Relaxed surfaces of Ba4Ta6O19 (I23)

Miller indices refer to the conventional cell with roughly a = 9.6 Å. A slab's termination, or an adsorbate's site, needn't be the most stable one. Unless it was free, the lattice is the bulk crystal's, which may come from another functional.

A (211) slab (12 Ba, 57 O and 18 Ta atoms), relaxed in r2SCAN with the first 34 atoms held:
87
Lattice="8.3298 0 0 0 13.6025 0 0 0 27.3692" pbc="T T F"
Ta 3.66 4.483 11.522
O 3.474 6.427 11.473
O 3.528 2.48 11.616
O 3.528 11.122 11.616
O 0.698 11.506 11.827
Ba 4.709 0 12.57
O 1.909 0.374 12.58
O 4.685 8.689 12.588
O 2.025 4.321 12.678
O 2.025 9.282 12.678
Ta 1.893 2.318 12.772
Ba 7.486 4.735 12.917
Ba 7.486 8.868 12.917
O 7.578 0 13.048
O 4.685 4.539 13.237
Ta 3.66 10.202 13.397
Ta 0.884 12.52 13.486
O 5.333 11.131 13.791
O 5.944 2.097 14.007
O 0.391 2.442 14.015
O 0 6.801 14.111
Ba 2.531 6.801 14.111
O 2.556 11.714 14.094
O 3.167 2.263 14.31
O 8.109 11.161 14.447
Ta 7.446 1.082 14.735
Ta 4.669 3.401 14.824
O 3.474 9.272 15.105
O 0.751 0 15.173
Ta 6.437 11.284 15.449
O 6.251 13.228 15.4
O 6.305 4.321 15.543
O 6.305 9.282 15.543
O 3.474 4.704 15.753
O 5.771 4.562 7.801
O 7.113 10.286 7.983
O 7.354 7.233 8.301
O 2.009 2.25 8.469
O 7.564 2.171 8.93
Ba 4.77 2.281 8.982
Ba 4.614 11.524 9.013
Ta 6.287 5.623 9.113
Ba 1.862 6.703 9.099
O 4.724 6.896 9.079
Ta 7.199 8.928 9.129
Ta 0.73 3.119 9.421
O 8.159 4.924 9.424
O 1.971 11.456 9.38
O 2.51 4.412 9.973
O 3.138 8.883 10.071
O 5.531 13.507 10.078
Ba 8.097 13.474 10.131
O 0.409 9.068 10.215
O 5.745 9.482 10.193
O 5.394 4.497 10.524
Ta 4.68 7.834 10.836
Ta 1.94 10.303 10.794
O 6.445 7.069 11.009
O 0.693 2.415 11.197
Ba 7.271 6.609 16.385
O 7.55 1.885 16.502
O 4.515 7.128 16.505
O 4.769 2.467 16.607
Ta 4.643 9.078 16.681
O 4.894 11.073 16.713
Ba 2.033 1.949 16.839
Ba 2.005 11.583 16.801
O 1.496 7.262 16.884
O 7.561 11.287 17.158
Ta 6.403 3.133 17.48
Ta 3.826 5.541 17.5
O 2.936 13.525 17.748
O 7.994 4.306 17.941
O 3.179 9.305 17.928
O 5.387 4.854 18.078
O 6.021 8.828 18.148
O 2.51 4.323 18.317
Ba 5.244 13.41 18.395
Ta 1.857 7.948 18.506
Ta 7.232 10.177 18.647
O 6.207 2.157 18.948
O 3.323 6.789 18.919
O 0.634 9.457 18.98
Ta 0.908 4.837 19.254
O 0.694 6.726 19.526
O 6.519 11.292 19.815
O 0.728 3.887 20.685
